Relaxed structures from a DFT study of one Ti atom on free-standing monolayer 1H-TaS2 with O in place of one S of the upper face

They can include metastable forms and reference structures, such as a clean host or a free molecule. Learned potentials proposed many of the starting structures, and made any amorphous part.

A slab (OS31Ta16Ti, net moment 2 μB), relaxed in rev-vdW-DF2:
49
Lattice="13.3021 0 0 -6.6511 11.52 0 0 0 17" pbc="T T F"
S 6.66 11.502 6.593
S -1.654 2.886 6.728
S 1.694 2.865 6.737
S 5.001 2.868 6.736
S 3.352 5.755 6.742
S -4.958 8.601 6.729
S -3.303 11.519 6.733
S 8.341 2.888 6.78
S 9.983 5.739 6.783
S 0.037 5.762 6.771
S 6.687 5.756 6.77
S -1.624 8.625 6.777
S 1.698 8.631 6.775
S 5.006 8.627 6.782
S 0.024 11.51 6.751
S 3.343 11.501 6.778
Ta 11.712 0.953 8.227
Ta 6.711 9.637 8.226
Ta 1.632 0.914 8.252
Ta 5.013 0.976 8.309
Ta 8.302 0.969 8.314
Ta 0.026 3.803 8.298
Ta 3.37 3.834 8.312
Ta 6.63 3.82 8.329
Ta 10.031 3.805 8.347
Ta -1.649 6.683 8.335
Ta 1.726 6.715 8.331
Ta 5.007 6.658 8.315
Ta 8.336 6.73 8.345
Ta -3.323 9.603 8.293
Ta 0.058 9.611 8.329
Ta 3.356 9.588 8.354
O 0.092 0.031 9.388
S 3.303 0.005 9.844
S 1.678 2.82 9.844
S 6.653 -0.001 9.887
S 9.961 0.068 9.929
S -1.584 2.801 9.887
S 4.986 2.857 9.897
S 8.325 2.886 9.882
S -3.311 5.745 9.909
S 0.038 5.735 9.875
S 3.348 5.73 9.901
S 6.679 5.741 9.892
S -1.648 8.642 9.864
S 1.694 8.63 9.914
S 5.068 8.562 9.929
S -4.995 8.705 9.88
Ti 5.371 10.765 10.407

A slab (OS31Ta16Ti, net moment 2 μB), relaxed in rev-vdW-DF2:
49
Lattice="13.3021 0 0 -6.6511 11.52 0 0 0 17" pbc="T T F"
Ti 4.937 10.538 6.468
S 0.192 0.105 6.929
S 9.8 0.114 7.223
S 11.62 2.905 7.223
S 5.006 8.439 7.221
S 1.628 8.618 7.241
S 8.327 8.609 7.227
S 3.363 0.048 7.315
S 6.604 0.033 7.324
S 1.719 2.894 7.317
S 3.335 5.714 7.314
S 9.952 5.749 7.295
S 0.011 5.767 7.293
S -1.656 8.644 7.299
S 4.976 2.881 7.359
S 8.27 2.912 7.375
S 6.65 5.719 7.368
Ta 11.731 0.951 8.708
Ta 6.697 9.687 8.71
Ta 1.604 0.924 8.825
Ta -0.008 3.806 8.825
Ta -1.681 6.696 8.843
Ta 1.709 6.717 8.847
Ta -3.361 9.614 8.824
Ta 0.029 9.633 8.846
Ta 3.312 9.591 8.771
Ta 4.994 0.996 8.933
Ta 8.242 0.974 8.921
Ta 3.348 3.849 8.933
Ta 10.004 3.832 8.872
Ta 4.964 6.654 8.922
Ta 8.323 6.736 8.875
Ta 6.601 3.821 8.963
O 6.606 11.499 9.688
S 5.036 8.734 10.311
S 3.426 11.517 10.308
S 1.616 2.821 10.417
S 11.667 2.786 10.369
S 0.007 5.75 10.387
S 9.973 5.758 10.436
S -1.673 8.649 10.381
S 1.682 8.651 10.383
S 8.247 8.708 10.368
S -3.405 11.515 10.418
S 4.95 2.867 10.532
S 8.348 2.886 10.468
S 3.3 5.781 10.492
S 6.666 5.799 10.477
S -0.007 11.49 10.481

A slab (OS31Ta16Ti, net moment 2 μB), relaxed in rev-vdW-DF2:
49
Lattice="13.3021 0 0 -6.6511 11.52 0 0 0 17" pbc="T T F"
Ti 1.732 1.01 6.299
S 6.584 11.475 7.181
S 9.968 0.023 7.548
S 11.607 2.876 7.525
S 1.667 2.97 7.471
S -0.011 5.782 7.535
S 9.958 5.759 7.535
S -1.658 8.622 7.536
S 5.005 8.624 7.546
S 8.295 8.617 7.521
S -3.255 11.48 7.457
S 6.666 0.011 7.557
S 4.996 2.885 7.56
S 8.311 2.894 7.568
S 3.344 5.772 7.557
S 6.657 5.759 7.558
S 1.663 8.643 7.572
Ta 1.589 0.916 9.028
Ta 4.991 0.973 9.122
Ta 8.314 0.974 9.128
Ta 11.715 0.957 9.068
Ta -0.042 3.838 9.079
Ta 3.347 3.843 9.127
Ta 6.658 3.855 9.139
Ta 9.976 3.874 9.121
Ta -1.682 6.7 9.106
Ta 1.667 6.682 9.115
Ta 5.005 6.709 9.13
Ta 8.32 6.71 9.12
Ta -3.353 9.576 9.079
Ta -0.035 9.616 9.114
Ta 3.368 9.618 9.101
Ta 6.689 9.661 9.066
O 6.624 11.508 9.969
S 3.251 0.004 10.605
S 1.625 2.821 10.601
S 11.647 2.822 10.65
S 1.672 8.651 10.649
S 6.646 0.01 10.687
S 10.038 0.023 10.655
S 4.974 2.87 10.692
S 8.326 2.888 10.69
S -0.009 5.745 10.668
S -3.33 5.769 10.695
S 3.33 5.76 10.693
S 6.662 5.776 10.701
S -1.69 8.643 10.665
S 5.038 8.688 10.658
S 8.27 8.685 10.655

A slab (OS31Ta16Ti, net moment 2 μB), relaxed in rev-vdW-DF2:
49
Lattice="13.3021 0 0 -6.6511 11.52 0 0 0 17" pbc="T T F"
S -6.639 11.512 6.593
S 6.64 -0.001 6.747
S 9.969 0.012 6.742
S 1.683 2.9 6.726
S 8.312 2.882 6.735
S 11.625 2.881 6.741
S -3.331 5.769 6.747
S 4.981 8.613 6.726
S 4.976 2.892 6.769
S -0.008 5.773 6.773
S 3.341 5.751 6.783
S 6.635 5.764 6.771
S -4.984 8.641 6.775
S 1.647 8.641 6.772
S -1.68 8.65 6.772
S -3.323 11.515 6.776
Ta 1.61 0.966 8.225
Ta 6.619 9.642 8.226
Ta 11.7 0.925 8.255
Ta 5.027 0.984 8.314
Ta 8.296 0.988 8.31
Ta 0.006 3.806 8.294
Ta 3.308 3.823 8.345
Ta 6.678 3.821 8.329
Ta 9.945 3.84 8.31
Ta -1.688 6.734 8.328
Ta 1.681 6.712 8.335
Ta 4.993 6.745 8.345
Ta 8.313 6.677 8.314
Ta -0.024 9.613 8.328
Ta 3.357 9.611 8.295
Ta -3.33 9.6 8.35
O 13.233 0.04 9.388
S 10.015 0.02 9.837
S 11.642 2.837 9.838
S 6.663 0.009 9.891
S 3.36 0.08 9.927
S 1.612 2.815 9.886
S 4.993 2.893 9.893
S 8.33 2.872 9.897
S -0.012 5.744 9.868
S 6.643 5.749 9.891
S 9.975 5.744 9.89
S 3.331 5.756 9.909
S -1.674 8.647 9.911
S 8.262 8.57 9.93
S 1.67 8.659 9.87
S 5.019 8.717 9.886
Ti -5.351 10.769 10.407

A slab (OS31Ta16Ti, net moment 2 μB), relaxed in rev-vdW-DF2:
49
Lattice="13.3021 0 0 -6.6511 11.52 0 0 0 17" pbc="T T F"
S 8.376 8.12 6.036
S 4.613 8.335 6.425
S -1.305 8.375 6.441
S 6.634 5.488 6.842
S 10.03 5.477 6.849
S 1.65 8.579 6.826
S 6.534 11.366 6.886
S 9.977 0.054 6.98
S 3.249 5.508 7.047
S 0.103 5.576 7.001
S 6.595 0.102 7.059
S 8.356 2.825 7.07
S -3.171 11.438 7.114
S -1.469 2.845 7.176
S 4.842 2.835 7.238
Ta 6.6 9.059 7.357
Ta -3.231 9.116 7.474
S 1.65 2.375 8.125
Ta 8.34 6.684 8.212
Ta 5.043 6.645 8.315
Ta -1.697 6.655 8.312
Ta 3.289 9.546 8.344
Ta 0.035 9.58 8.359
Ta 1.686 6.74 8.523
Ti -5.046 11.315 8.527
Ta 11.627 0.939 8.618
Ta 8.326 0.969 8.641
Ta 6.676 3.777 8.627
Ta 10.056 3.769 8.622
Ta 5.015 1.041 8.823
Ta -0.01 4.077 8.898
Ta 3.34 3.997 8.959
S -5.019 8.984 9.22
S 5.277 8.822 9.499
S -1.923 8.814 9.566
O -0.086 0.297 9.76
S -3.376 5.873 9.939
S 6.741 5.891 9.934
S 1.672 8.717 9.986
S 3.489 6.1 10.145
S 3.38 11.384 10.084
S 8.378 2.883 10.195
S -0.146 6.11 10.151
S -0.006 11.388 10.15
Ta 1.112 1.703 10.354
S -1.536 2.779 10.379
S 5.076 2.973 10.377
S 3.064 0.383 10.479
S 1.704 3.854 10.964

A slab (OS31Ta16Ti, net moment 2 μB), relaxed in rev-vdW-DF2:
49
Lattice="13.3021 0 0 -6.6511 11.52 0 0 0 17" pbc="T T F"
S 6.384 11.319 6.282
S -3.001 11.401 6.513
S 9.906 0.01 6.743
S 8.329 8.516 6.708
S 4.917 8.486 6.752
S -1.623 8.551 6.808
S 1.634 8.574 6.84
S 6.693 0.034 6.851
S -1.596 2.908 6.893
S 0.038 5.734 6.921
S 6.687 5.667 6.892
S 9.987 5.661 6.901
S 4.93 2.886 7.035
S 8.353 2.893 6.978
S 3.295 5.638 7.007
Ti 1.631 0.342 7.443
S 1.655 2.726 7.572
Ta 11.668 0.848 8.193
Ta 6.627 9.55 8.162
Ta -3.355 9.544 8.251
Ta 3.319 9.601 8.303
Ta 5.012 0.898 8.429
Ta 8.364 0.935 8.447
Ta -1.689 6.701 8.442
Ta 5.034 6.664 8.43
Ta 8.339 6.684 8.425
Ta -0.023 9.624 8.378
Ta 10.102 3.814 8.529
Ta 1.647 6.722 8.49
Ta 6.663 3.847 8.551
Ta -0.129 3.988 8.635
Ta 3.453 3.911 8.8
O -6.571 11.409 9.075
S 2.969 0.141 9.623
Ta 0.909 1.631 9.693
S 8.264 8.717 9.839
S -1.728 8.705 9.916
S 1.686 8.71 9.942
S 5.045 8.706 9.85
S 3.462 11.477 9.887
S 8.394 2.831 10.046
S 6.703 5.789 10.045
S 9.975 5.758 10.043
S -0.002 11.508 9.994
S -1.462 2.532 10.145
S -0.061 5.909 10.119
S 3.388 5.968 10.118
S 5.068 2.763 10.162
S 1.824 3.487 10.718

A slab (OS31Ta16Ti, net moment 2 μB), relaxed in rev-vdW-DF2:
49
Lattice="13.3021 0 0 -6.6511 11.52 0 0 0 17" pbc="T T F"
Ti -4.948 10.537 6.466
S 13.107 0.113 6.933
S 3.493 0.114 7.22
S 1.682 2.909 7.226
S 8.299 8.437 7.217
S -1.631 8.622 7.248
S 4.973 8.609 7.225
S 6.686 0.031 7.324
S 9.932 0.05 7.329
S 11.573 2.893 7.327
S 3.346 5.747 7.293
S 9.966 5.714 7.324
S -0.01 5.766 7.299
S 1.653 8.648 7.297
S 5.026 2.906 7.36
S 8.316 2.879 7.365
S 6.647 5.714 7.364
Ta 1.569 0.953 8.71
Ta 6.61 9.683 8.708
Ta 11.702 0.924 8.836
Ta 0.008 3.801 8.827
Ta 1.692 6.707 8.846
Ta -3.315 9.592 8.773
Ta 3.362 9.61 8.828
Ta 5.053 0.98 8.919
Ta 8.289 0.987 8.94
Ta 3.309 3.835 8.871
Ta 9.943 3.845 8.939
Ta -1.696 6.72 8.853
Ta 4.983 6.739 8.871
Ta 8.329 6.659 8.919
Ta -0.015 9.627 8.853
Ta 6.683 3.817 8.961
O -6.611 11.496 9.692
S -5.04 8.736 10.314
S -3.433 11.517 10.312
S -1.626 2.824 10.42
S 1.639 2.791 10.37
S -0.004 5.749 10.388
S 3.328 5.757 10.437
S -1.689 8.656 10.385
S 1.67 8.651 10.391
S 5.054 8.707 10.369
S 3.393 11.516 10.419
S 4.946 2.88 10.478
S 8.336 2.869 10.534
S -3.308 5.786 10.488
S 6.63 5.795 10.475
S -0.015 11.491 10.489
